Relaxed structures from a DFT study of the reaction H* + H* → H2(g) (recombinative desorption) at neighbouring atoms of two dimers in one row (Si-H and Si-H) on H-covered Si0.5Ge0.5(001)-2×1

They can include metastable forms and reference structures, such as a clean host or a free molecule. Learned potentials proposed many of the starting structures, and made any amorphous part.

A slab (Ge56H48Si56), relaxed in r2SCAN+rVV10 with the first 64 atoms held:
160
Lattice="15.6879 0 0 0 15.6879 0 0 0 22.5" pbc="T T F"
H 1.961 0.828 6.033
H 5.883 0.79 6
H 9.805 0.828 6.033
H 13.727 0.79 6
H 1.961 3.094 6.033
H 5.883 3.132 6
H 9.805 3.094 6.033
H 13.727 3.132 6
H 1.961 4.75 6.033
H 5.883 4.75 6.033
H 9.805 4.712 6
H 13.727 4.712 6
H 1.961 7.016 6.033
H 5.883 7.016 6.033
H 9.805 7.054 6
H 13.727 7.054 6
H 1.961 8.634 6
H 5.883 8.634 6
H 9.805 8.634 6
H 13.727 8.672 6.033
H 13.727 10.938 6.033
H 1.961 10.976 6
H 5.883 10.976 6
H 9.805 10.976 6
H 1.961 12.594 6.033
H 5.883 12.594 6.033
H 9.805 12.556 6
H 13.727 12.594 6.033
H 1.961 14.86 6.033
H 5.883 14.86 6.033
H 9.805 14.898 6
H 13.727 14.86 6.033
Si 1.961 1.961 7
Ge 5.883 1.961 7
Si 9.805 1.961 7
Ge 13.727 1.961 7
Si 1.961 5.883 7
Si 5.883 5.883 7
Ge 9.805 5.883 7
Ge 13.727 5.883 7
Ge 1.961 9.805 7
Ge 5.883 9.805 7
Ge 9.805 9.805 7
Si 13.727 9.805 7
Si 1.961 13.727 7
Si 5.883 13.727 7
Ge 9.805 13.727 7
Si 13.727 13.727 7
Si 0 1.961 8.387
Ge 3.922 1.961 8.387
Si 7.844 1.961 8.387
Ge 11.766 1.961 8.387
Ge 0 5.883 8.387
Si 3.922 5.883 8.387
Ge 7.844 5.883 8.387
Ge 11.766 5.883 8.387
Ge 0 9.805 8.387
Si 3.922 9.805 8.387
Si 7.844 9.805 8.387
Si 11.766 9.805 8.387
Ge 0 13.727 8.387
Ge 3.922 13.727 8.387
Si 7.844 13.727 8.387
Si 11.766 13.727 8.387
Si 7.84 0.002 9.727
Si 3.945 3.948 9.732
Si 7.847 11.763 9.724
Si 11.774 11.765 9.723
Ge 3.922 0 9.812
Si 15.654 0.029 9.756
Ge 7.811 3.895 9.777
Si 11.817 3.921 9.773
Ge 15.63 3.891 9.784
Ge 3.924 7.848 9.759
Si 15.682 7.846 9.763
Ge 7.84 7.872 9.789
Ge 11.787 7.876 9.787
Ge 3.932 11.734 9.78
Si 15.673 11.764 9.763
Ge 11.798 15.657 9.802
Si 9.807 11.768 11.024
Si 1.909 0.021 11.07
Ge 1.989 3.9 11.071
Ge 9.837 3.893 11.084
Si 1.932 7.873 11.059
Si 9.814 7.884 11.103
Si 1.928 11.741 11.059
Si 9.771 15.673 11.066
Si 13.766 0.002 11.221
Ge 5.838 3.924 11.238
Si 13.698 3.891 11.228
Ge 13.772 7.864 11.236
Ge 5.927 11.757 11.22
Ge 13.722 11.776 11.195
Ge 5.924 15.683 11.231
Ge 5.876 7.856 11.261
Si 9.782 13.713 12.347
Si 1.967 1.936 12.405
Si 9.796 1.915 12.395
Ge 1.95 5.916 12.405
Ge 9.821 5.91 12.424
Si 1.944 9.807 12.374
Si 9.801 9.839 12.375
Ge 1.94 13.722 12.377
Si 13.72 1.946 12.599
Si 13.767 9.826 12.642
Si 13.763 13.75 12.611
Ge 5.844 1.957 12.708
Ge 5.882 5.886 12.717
Ge 13.766 5.852 12.67
Ge 5.889 9.817 12.731
Ge 5.9 13.716 12.707
Ge 11.672 13.737 13.832
Si 3.749 1.94 13.929
Ge 0.08 1.988 13.886
Ge 11.669 1.959 13.885
Si 0.13 5.896 13.946
Si 0.118 9.807 13.869
Si 3.747 9.801 13.899
Si 8.016 9.828 13.923
Ge 11.684 9.811 13.872
Si 0.081 13.694 13.894
Si 3.782 13.716 13.914
Si 8.014 13.702 13.908
Ge 7.975 1.929 13.954
Ge 3.789 5.921 14.004
Ge 7.975 5.915 14.013
Ge 11.689 5.868 13.987
Si 0.688 3.945 15.146
Si 0.705 7.876 15.111
Si 0.677 11.75 15.092
Ge 3.127 11.761 15.137
Si 8.605 11.772 15.126
Ge 11.048 11.783 15.146
Si 8.594 15.624 15.147
Ge 3.129 3.888 15.195
Ge 8.646 3.903 15.242
Si 11.083 3.889 15.171
Si 3.115 7.911 15.162
Si 8.6 7.919 15.181
Ge 11.042 7.875 15.209
Ge 0.674 15.653 15.151
Ge 3.17 15.663 15.167
Ge 11.034 15.671 15.163
H 0.133 3.916 16.531
H 0.157 7.913 16.499
H 0.136 11.73 16.483
H 8.067 11.779 16.518
H 8.058 15.597 16.539
H 3.66 3.845 16.637
H 11.647 3.83 16.551
H 11.597 7.949 16.641
H 3.613 7.973 16.568
H 8.067 7.97 16.574
H 3.655 11.741 16.58
H 11.618 11.81 16.573
H 11.609 15.635 16.587
H 0.119 15.666 16.585
H 3.703 15.664 16.608
H 8.119 3.87 16.685

A slab (Ge56H46Si56), relaxed in r2SCAN+rVV10 with the first 64 atoms held:
158
Lattice="15.6879 0 0 0 15.6879 0 0 0 22.5" pbc="T T F"
H 1.961 0.828 6.033
H 5.883 0.79 6
H 9.805 0.828 6.033
H 13.727 0.79 6
H 1.961 3.094 6.033
H 5.883 3.132 6
H 9.805 3.094 6.033
H 13.727 3.132 6
H 1.961 4.75 6.033
H 5.883 4.75 6.033
H 9.805 4.712 6
H 13.727 4.712 6
H 1.961 7.016 6.033
H 5.883 7.016 6.033
H 9.805 7.054 6
H 13.727 7.054 6
H 1.961 8.634 6
H 5.883 8.634 6
H 9.805 8.634 6
H 13.727 8.672 6.033
H 13.727 10.938 6.033
H 1.961 10.976 6
H 5.883 10.976 6
H 9.805 10.976 6
H 1.961 12.594 6.033
H 5.883 12.594 6.033
H 9.805 12.556 6
H 13.727 12.594 6.033
H 1.961 14.86 6.033
H 5.883 14.86 6.033
H 9.805 14.898 6
H 13.727 14.86 6.033
Si 1.961 1.961 7
Ge 5.883 1.961 7
Si 9.805 1.961 7
Ge 13.727 1.961 7
Si 1.961 5.883 7
Si 5.883 5.883 7
Ge 9.805 5.883 7
Ge 13.727 5.883 7
Ge 1.961 9.805 7
Ge 5.883 9.805 7
Ge 9.805 9.805 7
Si 13.727 9.805 7
Si 1.961 13.727 7
Si 5.883 13.727 7
Ge 9.805 13.727 7
Si 13.727 13.727 7
Si 0 1.961 8.387
Ge 3.922 1.961 8.387
Si 7.844 1.961 8.387
Ge 11.766 1.961 8.387
Ge 0 5.883 8.387
Si 3.922 5.883 8.387
Ge 7.844 5.883 8.387
Ge 11.766 5.883 8.387
Ge 0 9.805 8.387
Si 3.922 9.805 8.387
Si 7.844 9.805 8.387
Si 11.766 9.805 8.387
Ge 0 13.727 8.387
Ge 3.922 13.727 8.387
Si 7.844 13.727 8.387
Si 11.766 13.727 8.387
Si 7.841 0.002 9.726
Si 3.944 3.947 9.731
Si 7.848 11.763 9.726
Si 11.771 11.765 9.726
Ge 3.922 0 9.811
Si 15.655 0.03 9.755
Ge 7.811 3.895 9.776
Si 11.819 3.921 9.772
Ge 15.631 3.891 9.783
Ge 3.923 7.848 9.759
Si 15.681 7.846 9.762
Ge 7.841 7.872 9.791
Ge 11.785 7.877 9.79
Ge 3.931 11.734 9.78
Si 15.672 11.764 9.763
Ge 11.8 15.657 9.801
Si 9.804 11.768 11.033
Si 1.909 0.02 11.07
Ge 1.989 3.9 11.07
Ge 9.838 3.89 11.081
Si 1.931 7.872 11.058
Si 9.811 7.89 11.113
Si 1.928 11.741 11.059
Si 9.774 15.675 11.062
Si 13.768 0.002 11.219
Ge 5.837 3.921 11.235
Si 13.7 3.89 11.227
Ge 13.773 7.864 11.236
Ge 5.927 11.757 11.22
Ge 13.722 11.777 11.195
Ge 5.923 15.684 11.229
Ge 5.875 7.855 11.26
Si 9.784 13.715 12.345
Si 1.967 1.936 12.405
Si 9.797 1.914 12.392
Ge 1.949 5.915 12.405
Ge 9.828 5.91 12.424
Si 1.943 9.807 12.374
Si 9.804 9.842 12.397
Ge 1.939 13.722 12.376
Si 13.72 1.945 12.598
Si 13.771 9.826 12.642
Si 13.765 13.753 12.609
Ge 5.843 1.956 12.707
Ge 13.769 5.849 12.668
Ge 5.875 5.884 12.713
Ge 5.88 9.816 12.73
Ge 5.897 13.716 12.704
Ge 11.676 13.744 13.828
Si 3.75 1.94 13.928
Ge 7.977 1.926 13.949
Ge 0.081 1.987 13.886
Ge 11.669 1.957 13.882
Si 0.13 5.895 13.946
Si 0.119 9.807 13.87
Si 3.743 9.801 13.9
Si 7.992 9.824 13.94
Ge 11.697 9.812 13.882
Si 0.081 13.694 13.893
Si 3.781 13.716 13.913
Si 8.007 13.708 13.902
Ge 3.788 5.92 14.004
Ge 7.966 5.904 14.007
Ge 11.695 5.862 13.988
Si 0.688 3.945 15.146
Si 0.704 7.875 15.111
Si 8.607 7.904 15.149
Si 0.677 11.751 15.092
Ge 3.127 11.761 15.138
Si 8.617 11.778 15.087
Ge 11.054 11.789 15.143
Si 8.593 15.625 15.145
Ge 3.129 3.886 15.196
Ge 8.646 3.897 15.238
Si 11.083 3.886 15.17
Si 3.115 7.91 15.163
Ge 11.048 7.871 15.209
Ge 0.674 15.653 15.151
Ge 3.17 15.663 15.167
Ge 11.032 15.672 15.163
H 0.134 3.915 16.532
H 0.156 7.912 16.499
H 0.135 11.731 16.483
H 8.056 15.6 16.537
H 3.661 3.844 16.637
H 11.645 3.824 16.551
H 11.598 7.937 16.642
H 3.612 7.972 16.569
H 3.655 11.742 16.58
H 11.618 11.826 16.572
H 11.608 15.637 16.587
H 0.119 15.666 16.584
H 3.703 15.664 16.608
H 8.116 3.867 16.68

A slab (Ge56H46Si56), relaxed in r2SCAN+rVV10 with the first 64 atoms held:
158
Lattice="15.6879 0 0 0 15.6879 0 0 0 22.5" pbc="T T F"
H 1.961 0.828 6.033
H 5.883 0.79 6
H 9.805 0.828 6.033
H 13.727 0.79 6
H 1.961 3.094 6.033
H 5.883 3.132 6
H 9.805 3.094 6.033
H 13.727 3.132 6
H 1.961 4.75 6.033
H 5.883 4.75 6.033
H 9.805 4.712 6
H 13.727 4.712 6
H 1.961 7.016 6.033
H 5.883 7.016 6.033
H 9.805 7.054 6
H 13.727 7.054 6
H 1.961 8.634 6
H 5.883 8.634 6
H 9.805 8.634 6
H 13.727 8.672 6.033
H 13.727 10.938 6.033
H 1.961 10.976 6
H 5.883 10.976 6
H 9.805 10.976 6
H 1.961 12.594 6.033
H 5.883 12.594 6.033
H 9.805 12.556 6
H 13.727 12.594 6.033
H 1.961 14.86 6.033
H 5.883 14.86 6.033
H 9.805 14.898 6
H 13.727 14.86 6.033
Si 1.961 1.961 7
Ge 5.883 1.961 7
Si 9.805 1.961 7
Ge 13.727 1.961 7
Si 1.961 5.883 7
Si 5.883 5.883 7
Ge 9.805 5.883 7
Ge 13.727 5.883 7
Ge 1.961 9.805 7
Ge 5.883 9.805 7
Ge 9.805 9.805 7
Si 13.727 9.805 7
Si 1.961 13.727 7
Si 5.883 13.727 7
Ge 9.805 13.727 7
Si 13.727 13.727 7
Si 0 1.961 8.387
Ge 3.922 1.961 8.387
Si 7.844 1.961 8.387
Ge 11.766 1.961 8.387
Ge 0 5.883 8.387
Si 3.922 5.883 8.387
Ge 7.844 5.883 8.387
Ge 11.766 5.883 8.387
Ge 0 9.805 8.387
Si 3.922 9.805 8.387
Si 7.844 9.805 8.387
Si 11.766 9.805 8.387
Ge 0 13.727 8.387
Ge 3.922 13.727 8.387
Si 7.844 13.727 8.387
Si 11.766 13.727 8.387
Si 7.841 0.002 9.728
Si 3.938 3.946 9.725
Si 7.842 11.761 9.728
Si 11.764 11.758 9.735
Ge 3.927 -0.001 9.815
Si 15.655 0.029 9.756
Ge 7.805 3.895 9.772
Si 11.821 3.923 9.771
Ge 15.632 3.89 9.78
Si 15.685 7.847 9.762
Ge 3.926 7.85 9.758
Ge 7.844 7.874 9.791
Ge 11.796 7.878 9.786
Ge 3.928 11.736 9.778
Si 15.671 11.765 9.762
Ge 11.799 15.658 9.802
Si 9.791 11.763 11.046
Si 1.911 0.018 11.069
Ge 1.988 3.898 11.071
Ge 9.832 3.873 11.074
Si 1.934 7.876 11.059
Si 9.823 7.899 11.105
Si 1.926 11.745 11.058
Si 9.773 15.663 11.062
Ge 5.828 3.909 11.224
Si 13.704 3.884 11.224
Ge 13.778 7.871 11.238
Ge 5.918 11.773 11.218
Ge 13.724 11.782 11.194
Ge 5.929 15.672 11.238
Si 13.767 15.684 11.221
Ge 5.88 7.872 11.261
Si 1.968 1.933 12.405
Si 9.797 1.904 12.394
Ge 1.953 5.916 12.401
Ge 9.857 5.912 12.4
Si 1.946 9.812 12.373
Si 9.817 9.822 12.428
Ge 1.943 13.722 12.379
Si 9.772 13.712 12.353
Si 13.723 1.942 12.597
Si 13.779 9.837 12.644
Si 13.755 13.75 12.617
Ge 5.844 1.953 12.707
Ge 13.79 5.848 12.655
Ge 5.85 5.882 12.68
Ge 5.88 9.835 12.73
Ge 5.928 13.714 12.73
Ge 11.661 13.718 13.832
Si 3.75 1.937 13.928
Ge 11.673 1.944 13.881
Ge 0.083 1.985 13.887
Si 0.139 5.895 13.947
Si 0.125 9.813 13.871
Si 3.744 9.811 13.899
Ge 11.72 9.882 13.903
Si 8.04 13.633 13.938
Si 0.08 13.694 13.891
Si 3.792 13.715 13.91
Ge 7.976 1.914 13.951
Ge 11.722 5.85 13.973
Ge 3.786 5.919 14.006
Ge 7.937 5.868 13.97
Si 7.962 10.003 13.987
Si 8.711 7.959 14.747
Si 0.691 3.943 15.146
Si 0.712 7.879 15.108
Si 0.679 11.755 15.096
Ge 3.129 11.768 15.142
Si 8.584 15.599 15.136
Ge 3.132 3.883 15.195
Ge 8.672 3.891 15.233
Si 11.104 3.882 15.164
Si 3.123 7.915 15.158
Ge 11.106 7.886 15.153
Ge 10.955 11.811 15.19
Ge 0.676 15.65 15.15
Ge 3.173 15.658 15.166
Ge 11.025 15.658 15.157
Si 8.482 11.824 15.428
H 11.655 3.836 16.549
H 0.137 3.917 16.531
H 0.167 7.911 16.498
H 0.134 11.732 16.485
H 8.062 15.603 16.535
H 3.664 3.846 16.636
H 3.621 7.973 16.564
H 3.659 11.742 16.583
H 11.678 11.842 16.551
H 11.608 15.638 16.579
H 0.122 15.667 16.584
H 3.705 15.666 16.607
H 8.119 3.922 16.666
H 11.424 7.917 16.655

A slab (Ge56H46Si56), relaxed in r2SCAN+rVV10 with the first 64 atoms held:
158
Lattice="15.6879 0 0 0 15.6879 0 0 0 22.5" pbc="T T F"
H 1.961 0.828 6.033
H 5.883 0.79 6
H 9.805 0.828 6.033
H 13.727 0.79 6
H 1.961 3.094 6.033
H 5.883 3.132 6
H 9.805 3.094 6.033
H 13.727 3.132 6
H 1.961 4.75 6.033
H 5.883 4.75 6.033
H 9.805 4.712 6
H 13.727 4.712 6
H 1.961 7.016 6.033
H 5.883 7.016 6.033
H 9.805 7.054 6
H 13.727 7.054 6
H 1.961 8.634 6
H 5.883 8.634 6
H 9.805 8.634 6
H 13.727 8.672 6.033
H 13.727 10.938 6.033
H 1.961 10.976 6
H 5.883 10.976 6
H 9.805 10.976 6
H 1.961 12.594 6.033
H 5.883 12.594 6.033
H 9.805 12.556 6
H 13.727 12.594 6.033
H 1.961 14.86 6.033
H 5.883 14.86 6.033
H 9.805 14.898 6
H 13.727 14.86 6.033
Si 1.961 1.961 7
Ge 5.883 1.961 7
Si 9.805 1.961 7
Ge 13.727 1.961 7
Si 1.961 5.883 7
Si 5.883 5.883 7
Ge 9.805 5.883 7
Ge 13.727 5.883 7
Ge 1.961 9.805 7
Ge 5.883 9.805 7
Ge 9.805 9.805 7
Si 13.727 9.805 7
Si 1.961 13.727 7
Si 5.883 13.727 7
Ge 9.805 13.727 7
Si 13.727 13.727 7
Si 0 1.961 8.387
Ge 3.922 1.961 8.387
Si 7.844 1.961 8.387
Ge 11.766 1.961 8.387
Ge 0 5.883 8.387
Si 3.922 5.883 8.387
Ge 7.844 5.883 8.387
Ge 11.766 5.883 8.387
Ge 0 9.805 8.387
Si 3.922 9.805 8.387
Si 7.844 9.805 8.387
Si 11.766 9.805 8.387
Ge 0 13.727 8.387
Ge 3.922 13.727 8.387
Si 7.844 13.727 8.387
Si 11.766 13.727 8.387
Si 7.838 0.003 9.721
Si 3.948 3.947 9.734
Si 7.852 11.761 9.727
Si 11.782 11.764 9.72
Ge 3.917 0.001 9.805
Si 15.659 0.03 9.752
Ge 7.811 3.895 9.778
Si 11.818 3.92 9.773
Ge 15.63 3.891 9.784
Ge 3.918 7.846 9.757
Si 15.677 7.844 9.761
Ge 7.832 7.876 9.796
Ge 11.769 7.887 9.807
Ge 3.935 11.73 9.78
Si 15.677 11.762 9.761
Ge 11.807 15.658 9.797
Si 9.776 0.009 11.047
Si 9.819 11.768 11.024
Si 1.91 0.021 11.07
Ge 1.989 3.9 11.069
Ge 9.837 3.905 11.081
Si 1.927 7.867 11.057
Si 9.784 7.907 11.144
Si 1.932 11.737 11.06
Ge 5.917 0.003 11.217
Si 13.774 0.006 11.215
Ge 5.841 3.926 11.243
Si 13.698 3.893 11.23
Ge 13.771 7.855 11.235
Ge 5.933 11.736 11.221
Ge 13.728 11.768 11.194
Ge 5.863 7.834 11.26
Si 9.811 13.728 12.309
Si 1.968 1.936 12.404
Si 9.797 1.924 12.391
Ge 1.95 5.913 12.408
Ge 9.809 5.913 12.434
Si 1.945 9.801 12.372
Ge 1.944 13.719 12.373
Si 9.815 9.888 12.45
Si 13.722 1.946 12.597
Si 13.781 9.813 12.64
Si 13.785 13.752 12.594
Ge 5.845 1.952 12.706
Ge 5.906 5.877 12.737
Ge 13.753 5.85 12.681
Ge 5.876 9.791 12.733
Ge 5.876 13.714 12.672
Si 7.993 13.714 13.841
Ge 11.697 13.753 13.805
Si 3.751 1.94 13.927
Ge 0.082 1.987 13.886
Ge 11.669 1.964 13.88
Si 0.126 5.892 13.945
Ge 11.729 9.74 13.907
Si 0.124 9.8 13.87
Si 3.741 9.787 13.901
Si 0.089 13.692 13.892
Si 3.781 13.714 13.914
Ge 7.978 1.914 13.952
Ge 3.796 5.917 13.999
Ge 11.673 5.881 13.998
Ge 7.993 5.966 14.042
Si 7.944 9.62 14.017
Si 8.728 11.674 14.684
Si 0.69 3.944 15.146
Si 0.705 7.868 15.113
Si 0.682 11.746 15.088
Ge 3.133 11.754 15.134
Ge 11.119 11.767 15.085
Si 8.614 15.597 15.135
Ge 0.676 15.652 15.149
Ge 3.131 3.887 15.194
Ge 8.629 3.905 15.228
Si 11.069 3.89 15.167
Si 3.115 7.898 15.167
Ge 3.173 15.663 15.165
Ge 11.05 15.666 15.153
Ge 10.955 7.852 15.255
Si 8.479 7.852 15.497
H 11.637 3.818 16.545
H 0.136 3.911 16.532
H 0.154 7.911 16.5
H 0.142 11.73 16.48
H 8.063 15.534 16.519
H 3.662 3.841 16.635
H 11.652 7.923 16.627
H 3.612 7.966 16.572
H 3.659 11.739 16.577
H 11.455 11.864 16.58
H 11.617 15.613 16.58
H 0.123 15.66 16.583
H 3.706 15.66 16.606
H 8.119 3.843 16.678
